Relaxed structures: Fd-3m YNi2(111) on I4/mcm CuAl2(110)

1 cell of YNi2(111) on 1 of CuAl2(110), with [1-10] along [001]; the film is strained by −2.6% and −4.6% in the plane and +2.9% along its normal. The learned potential PET-MAD placed the film on the substrate, for up to three pairs of terminations. DFT then relaxed up to 6 Å on each side of the interface, with the rest of the substrate held and the rest of the film rigid, and the same atoms of each slab alone.

The slab of I4/mcm CuAl2(110) alone (12 Al and 6 Cu atoms), relaxed in r2SCAN+rVV10:
18
Lattice="4.7912 0 0 2.3956 4.2355 0 0 0 24" pbc="T T F"
Al 4.783 0.748 6.527
Al 4.786 3.497 6.525
Al 2.391 2.121 7.776
Cu 1.195 0.005 8.661
Cu 3.589 0.005 8.664
Al 4.786 2.123 9.364
Al 2.392 0.781 10.76
Al 2.393 3.469 10.757
Al 4.791 2.118 12.084
Cu 1.198 0.001 12.847
Cu 3.593 0.001 12.847
Al 2.396 2.119 13.605
Al 4.784 0.753 14.95
Al 4.8 3.485 14.95
Al 2.397 2.118 16.336
Cu 1.199 0.001 17.058
Cu 3.595 0 17.057
Al 4.793 2.118 17.543

The slab of I4/mcm CuAl2(110) alone (12 Al and 6 Cu atoms), relaxed in r2SCAN+rVV10:
18
Lattice="4.7912 0 0 2.3956 4.2355 0 0 0 24" pbc="T T F"
Al 4.788 2.121 6.522
Cu 1.197 0.002 6.96
Cu 3.594 0 6.957
Al 2.395 2.119 7.67
Al 4.79 0.754 9.062
Al 4.79 3.489 9.061
Al 2.396 2.118 10.396
Cu 1.198 0 11.148
Cu 3.593 0 11.148
Al 4.791 2.118 11.918
Al 2.392 0.776 13.236
Al 2.399 3.462 13.236
Al 4.791 2.118 14.651
Cu 1.198 0.001 15.342
Cu 3.593 0 15.333
Al 2.396 2.118 16.226
Al 4.775 0.745 17.487
Al 4.808 3.495 17.487
